Relaxed structures: Fm-3m PbSe(111) on Pbam Bi2Al4O9(010)

8 cells of PbSe(111) on 3 of Bi2Al4O9(010), with [11-2] along [100]; the film is strained by +2.2% and −2.0% in the plane and +0.0% along its normal. The learned potential PET-MAD placed the film on the substrate, for up to three pairs of terminations. DFT then relaxed up to 6 Å on each side of the interface, with the rest of the substrate held and the rest of the film rigid, and the same atoms of each slab alone.

The interface (60 Al, 30 Bi, 135 O, 56 Pb and 56 Se atoms), relaxed in r2SCAN+rVV10:
337
Lattice="0 7.6954 0 -17.0299 0 0 0 0 60.48" pbc="T T F"
Bi -11.457 1.95 6.936
Bi -5.781 1.95 6.936
Bi -0.104 1.95 6.936
O -15.359 2.85 7.182
O -9.682 2.85 7.182
O -4.005 2.85 7.182
O -12.592 3.17 8.11
O -6.915 3.17 8.11
O -1.239 3.17 8.11
Al -14.212 2.617 8.467
Al -8.535 2.617 8.467
Al -2.858 2.617 8.467
O -16.96 0.734 8.693
O -11.284 0.734 8.693
O -5.607 0.734 8.693
O -14.143 0.828 8.756
O -8.466 0.828 8.756
O -2.789 0.828 8.756
Al -15.54 7.62 9.621
Al -12.765 7.638 9.63
Al -9.864 7.62 9.621
Al -7.089 7.638 9.63
Al -4.187 7.62 9.621
Al -1.412 7.638 9.63
O -14.679 3.442 9.938
O -9.002 3.442 9.938
O -3.326 3.442 9.938
O -14.166 6.432 9.999
O -8.489 6.432 9.999
O -2.812 6.432 9.999
O -17.003 6.534 10.083
O -11.327 6.534 10.083
O -5.65 6.534 10.083
Bi -16.902 2.687 10.825
Bi -11.226 2.687 10.825
Bi -5.549 2.687 10.825
Al -14.263 4.877 10.839
Al -8.586 4.877 10.839
Al -2.91 4.877 10.839
O -15.584 0.922 11.176
O -12.761 0.934 11.167
O -9.907 0.922 11.176
O -7.085 0.934 11.167
O -4.23 0.922 11.176
O -1.408 0.934 11.167
O -12.799 4.781 11.866
O -7.122 4.781 11.866
O -1.446 4.781 11.866
O -15.644 4.856 11.957
O -9.967 4.856 11.957
O -4.29 4.856 11.957
Bi -11.415 6.415 12.224
Bi -5.738 6.415 12.224
Bi -0.061 6.415 12.224
Al -14.162 1.151 12.251
Al -8.485 1.151 12.251
Al -2.809 1.151 12.251
O -14.2 2.782 12.878
O -8.523 2.782 12.878
O -2.846 2.782 12.878
O -11.353 2.746 13.012
O -5.677 2.746 13.012
O 0 2.746 13.012
O -14.192 0 13.566
O -8.515 0 13.566
O -2.838 0 13.566
Al -15.553 3.848 13.566
Al -12.831 3.848 13.566
Al -9.876 3.848 13.566
Al -7.154 3.848 13.566
Al -4.199 3.848 13.566
Al -1.477 3.848 13.566
O -11.353 4.949 14.121
O -5.677 4.949 14.121
O 0 4.949 14.121
O -14.192 4.905 14.272
O -8.515 4.905 14.272
O -2.838 4.905 14.272
Bi -11.353 1.285 14.904
Bi -5.677 1.285 14.904
Bi 0 1.285 14.904
Al -14.192 6.551 14.88
Al -8.515 6.551 14.88
Al -2.838 6.551 14.88
O -15.609 2.874 15.236
O -12.774 2.874 15.236
O -9.932 2.874 15.236
O -7.098 2.874 15.236
O -4.256 2.874 15.236
O -1.421 2.874 15.236
O -15.609 6.722 15.947
O -12.774 6.722 15.947
O -9.932 6.722 15.947
O -7.098 6.722 15.947
O -4.256 6.722 15.947
O -1.421 6.722 15.947
Al -14.192 2.703 16.304
Al -8.515 2.703 16.304
Al -2.838 2.703 16.304
Bi -11.353 5.132 16.28
Bi -5.677 5.132 16.28
Bi 0 5.132 16.28
O -14.192 1.058 16.911
O -8.515 1.058 16.911
O -2.838 1.058 16.911
O -11.353 1.102 17.063
O -5.677 1.102 17.063
O 0 1.102 17.063
Al -15.553 0 17.617
Al -12.831 0 17.617
Al -9.876 0 17.617
Al -7.154 0 17.617
Al -4.199 0 17.617
Al -1.477 0 17.617
O -14.192 3.848 17.617
O -8.515 3.848 17.617
O -2.838 3.848 17.617
O -11.353 6.594 18.171
O -5.677 6.594 18.171
O 0 6.594 18.171
O -14.192 6.638 18.323
O -8.515 6.638 18.323
O -2.838 6.638 18.323
Al -14.192 4.992 18.93
Al -8.515 4.992 18.93
Al -2.838 4.992 18.93
Bi -11.353 2.563 18.954
Bi -5.677 2.563 18.954
Bi 0 2.563 18.954
O -15.609 0.974 19.287
O -12.774 0.974 19.287
O -9.932 0.974 19.287
O -7.098 0.974 19.287
O -4.256 0.974 19.287
O -1.421 0.974 19.287
O -15.609 4.821 19.998
O -12.774 4.821 19.998
O -9.932 4.821 19.998
O -7.098 4.821 19.998
O -4.256 4.821 19.998
O -1.421 4.821 19.998
Bi -11.353 6.411 20.331
Bi -5.677 6.411 20.331
Bi 0 6.411 20.331
Al -14.192 1.145 20.355
Al -8.515 1.145 20.355
Al -2.838 1.145 20.355
O -14.192 2.79 20.962
O -8.515 2.79 20.962
O -2.838 2.79 20.962
O -11.353 2.746 21.114
O -5.677 2.746 21.114
O 0 2.746 21.114
O -14.192 0 21.668
O -8.515 0 21.668
O -2.838 0 21.668
Al -15.553 3.848 21.668
Al -12.831 3.848 21.668
Al -9.876 3.848 21.668
Al -7.154 3.848 21.668
Al -4.199 3.848 21.668
Al -1.477 3.848 21.668
O -17.021 4.946 22.267
O -11.353 4.95 22.275
O -5.692 4.947 22.267
O -2.838 4.906 22.345
O -14.188 4.909 22.354
O -8.518 4.909 22.355
Bi -5.634 1.292 23.018
Bi -0.022 1.28 23.006
Al -14.199 6.538 22.971
Al -8.516 6.54 22.969
Al -2.84 6.531 22.969
Bi -11.358 1.349 23.087
O -15.614 2.828 23.285
O -7.088 2.828 23.285
O -4.246 2.883 23.338
O -1.421 2.857 23.31
O -12.785 2.925 23.389
O -9.923 2.92 23.385
O -4.249 6.747 24.042
O -15.605 6.766 24.039
O -7.109 6.771 24.038
O -1.429 6.756 24.036
O -12.797 6.735 24.087
O -9.916 6.739 24.086
Al -14.258 2.819 24.42
Al -8.451 2.818 24.413
Al -2.819 2.805 24.408
Bi -17.019 5.056 24.446
Bi -11.359 5.094 24.428
Bi -5.723 5.067 24.442
O -14.189 1.237 25.236
O -11.356 1.162 25.23
O -8.52 1.243 25.241
O -5.671 1.174 25.193
O -2.841 1.219 25.215
O -0.007 1.173 25.187
O -8.162 4.258 25.334
O -14.542 4.246 25.356
O -2.717 4.22 25.375
Al -15.597 0.041 25.595
Al -7.114 0.048 25.599
Al -4.229 0.017 25.595
Al -1.449 0.022 25.592
Al -12.81 0.037 25.652
Al -9.903 0.04 25.651
O -17.027 6.783 26.362
O -5.692 6.784 26.358
O -11.353 6.839 26.468
O -14.214 6.871 26.528
O -8.498 6.872 26.525
O -2.838 6.858 26.513
Al -8.41 5.1 26.845
Al -14.299 5.098 26.861
Al -2.813 5.086 26.873
O -12.765 4.529 27.5
O -9.926 4.507 27.505
O -4.284 4.646 27.714
O -1.409 4.707 27.85
O -15.575 4.742 28.005
O -7.143 4.709 27.986
Bi -11.341 5.752 28.406
Bi -5.651 6.029 28.498
Bi -17.028 6.104 28.529
Pb -4.893 2.548 28.985
Pb -13.523 2.581 29.018
Pb -8.992 2.644 29.004
Pb -0.578 2.647 28.959
Se -11.257 1.205 30.225
Se -2.716 1.16 30.302
Se -15.523 0.981 30.673
Se -6.992 0.983 30.668
Se -13.364 4.739 30.79
Se -9.164 4.765 30.8
Se -4.93 4.596 30.909
Se -0.538 4.622 30.951
Pb -11.255 3.487 32.403
Pb -13.395 7.373 32.419
Pb -9.121 7.376 32.426
Pb -2.739 3.35 32.474
Pb -15.407 3.385 32.487
Pb -7.102 3.397 32.477
Pb -4.895 7.371 32.475
Pb -0.587 7.375 32.491
Se -15.5 6.088 34.122
Se -7.005 6.09 34.115
Se -11.254 5.97 34.223
Se -2.742 5.964 34.212
Se -13.359 2.05 34.306
Se -9.148 2.058 34.304
Se -4.871 2.071 34.26
Se -0.612 2.079 34.268
Pb -15.512 0.783 35.998
Pb -11.255 0.783 35.998
Pb -6.997 0.783 35.998
Pb -2.74 0.783 35.998
Pb -13.383 4.631 35.998
Pb -9.126 4.631 35.998
Pb -4.868 4.631 35.998
Pb -0.611 4.631 35.998
Se -15.512 3.348 37.772
Se -11.255 3.348 37.772
Se -6.997 3.348 37.772
Se -2.74 3.348 37.772
Se -13.383 7.196 37.772
Se -9.126 7.196 37.772
Se -4.868 7.196 37.772
Se -0.611 7.196 37.772
Pb -13.383 2.066 39.546
Pb -9.126 2.066 39.546
Pb -4.868 2.066 39.546
Pb -0.611 2.066 39.546
Pb -15.512 5.913 39.546
Pb -11.255 5.913 39.546
Pb -6.997 5.913 39.546
Pb -2.74 5.913 39.546
Se -15.512 0.783 41.321
Se -11.255 0.783 41.321
Se -6.997 0.783 41.321
Se -2.74 0.783 41.321
Se -13.383 4.631 41.321
Se -9.126 4.631 41.321
Se -4.868 4.631 41.321
Se -0.611 4.631 41.321
Pb -15.512 3.348 43.095
Pb -11.255 3.348 43.095
Pb -6.997 3.348 43.095
Pb -2.74 3.348 43.095
Pb -13.383 7.196 43.095
Pb -9.126 7.196 43.095
Pb -4.868 7.196 43.095
Pb -0.611 7.196 43.095
Se -13.383 2.066 44.869
Se -9.126 2.066 44.869
Se -4.868 2.066 44.869
Se -0.611 2.066 44.869
Se -15.512 5.913 44.869
Se -11.255 5.913 44.869
Se -6.997 5.913 44.869
Se -2.74 5.913 44.869
Pb -15.512 0.783 46.643
Pb -11.255 0.783 46.643
Pb -6.997 0.783 46.643
Pb -2.74 0.783 46.643
Pb -13.383 4.631 46.643
Pb -9.126 4.631 46.643
Pb -4.868 4.631 46.643
Pb -0.611 4.631 46.643
Se -15.515 3.37 48.378
Se -11.258 3.37 48.378
Se -7 3.37 48.378
Se -2.743 3.37 48.378
Se -13.382 7.057 48.466
Se -9.124 7.057 48.466
Se -4.867 7.057 48.466
Se -0.61 7.057 48.466
Pb -15.506 5.81 50.161
Pb -11.248 5.81 50.161
Pb -6.991 5.81 50.161
Pb -2.733 5.81 50.161
Pb -13.388 1.915 50.257
Pb -9.13 1.915 50.257
Pb -4.873 1.915 50.257
Pb -0.615 1.915 50.257
Se -15.517 0.751 51.932
Se -11.259 0.751 51.932
Se -7.002 0.751 51.932
Se -2.744 0.751 51.932
Se -13.381 4.343 52.095
Se -9.124 4.343 52.095
Se -4.866 4.343 52.095
Se -0.609 4.343 52.095
Pb -15.507 3.034 53.475
Pb -11.249 3.034 53.475
Pb -6.992 3.034 53.475
Pb -2.734 3.034 53.475

The strained slab of Fm-3m PbSe(111) alone (56 Pb and 56 Se atoms), relaxed in r2SCAN+rVV10:
112
Lattice="0 7.6954 0 -17.0299 0 0 0 0 38.4" pbc="T T F"
Pb -13.383 2.38 7.132
Pb -9.125 2.38 7.133
Pb -4.868 2.38 7.133
Pb -0.61 2.38 7.132
Se -15.511 1.03 8.469
Se -11.254 1.03 8.469
Se -6.997 1.03 8.469
Se -2.739 1.03 8.469
Se -13.384 4.711 8.598
Se -9.126 4.711 8.598
Se -4.869 4.711 8.598
Se -0.611 4.711 8.598
Pb -15.512 3.534 10.272
Pb -11.255 3.534 10.272
Pb -6.998 3.534 10.271
Pb -2.74 3.534 10.271
Pb -13.384 7.325 10.403
Pb -9.127 7.325 10.403
Pb -4.869 7.326 10.403
Pb -0.611 7.325 10.403
Se -13.383 2.078 12.142
Se -9.126 2.078 12.142
Se -4.869 2.078 12.142
Se -0.611 2.078 12.142
Se -15.513 6.048 12.069
Se -11.255 6.048 12.069
Se -6.998 6.048 12.068
Se -2.74 6.048 12.069
Pb -15.513 0.805 13.878
Pb -11.255 0.805 13.878
Pb -6.998 0.805 13.878
Pb -2.74 0.805 13.878
Pb -13.384 4.652 13.878
Pb -9.126 4.652 13.878
Pb -4.869 4.652 13.878
Pb -0.612 4.652 13.878
Se -15.513 3.37 15.652
Se -11.255 3.37 15.652
Se -6.998 3.37 15.652
Se -2.74 3.37 15.652
Se -13.384 7.218 15.652
Se -9.126 7.218 15.652
Se -4.869 7.218 15.652
Se -0.612 7.218 15.652
Pb -13.384 2.087 17.427
Pb -9.126 2.087 17.427
Pb -4.869 2.087 17.427
Pb -0.612 2.087 17.427
Pb -15.513 5.935 17.427
Pb -11.255 5.935 17.427
Pb -6.998 5.935 17.427
Pb -2.74 5.935 17.427
Se -15.513 0.805 19.201
Se -11.255 0.805 19.201
Se -6.998 0.805 19.201
Se -2.74 0.805 19.201
Se -13.384 4.652 19.201
Se -9.126 4.652 19.201
Se -4.869 4.652 19.201
Se -0.612 4.652 19.201
Pb -15.513 3.37 20.975
Pb -11.255 3.37 20.975
Pb -6.998 3.37 20.975
Pb -2.74 3.37 20.975
Pb -13.384 7.218 20.975
Pb -9.126 7.218 20.975
Pb -4.869 7.218 20.975
Pb -0.612 7.218 20.975
Se -13.384 2.087 22.749
Se -9.126 2.087 22.749
Se -4.869 2.087 22.749
Se -0.612 2.087 22.749
Se -15.513 5.935 22.749
Se -11.255 5.935 22.749
Se -6.998 5.935 22.749
Se -2.74 5.935 22.749
Pb -15.513 0.805 24.523
Pb -11.255 0.805 24.523
Pb -6.998 0.805 24.523
Pb -2.74 0.805 24.523
Pb -13.384 4.652 24.523
Pb -9.126 4.652 24.523
Pb -4.869 4.652 24.523
Pb -0.612 4.652 24.523
Se -15.516 3.391 26.258
Se -11.258 3.391 26.258
Se -7.001 3.391 26.258
Se -2.743 3.391 26.258
Se -13.383 7.078 26.346
Se -9.125 7.078 26.346
Se -4.868 7.078 26.346
Se -0.61 7.078 26.346
Pb -15.506 5.831 28.041
Pb -11.249 5.831 28.041
Pb -6.991 5.831 28.041
Pb -2.734 5.831 28.041
Pb -13.388 1.936 28.137
Pb -9.131 1.936 28.137
Pb -4.873 1.936 28.137
Pb -0.616 1.936 28.137
Se -15.517 0.773 29.812
Se -11.26 0.773 29.812
Se -7.003 0.773 29.812
Se -2.745 0.773 29.812
Se -13.382 4.365 29.975
Se -9.124 4.365 29.975
Se -4.867 4.365 29.975
Se -0.609 4.365 29.975
Pb -15.508 3.055 31.355
Pb -11.25 3.055 31.355
Pb -6.992 3.055 31.355
Pb -2.735 3.055 31.355
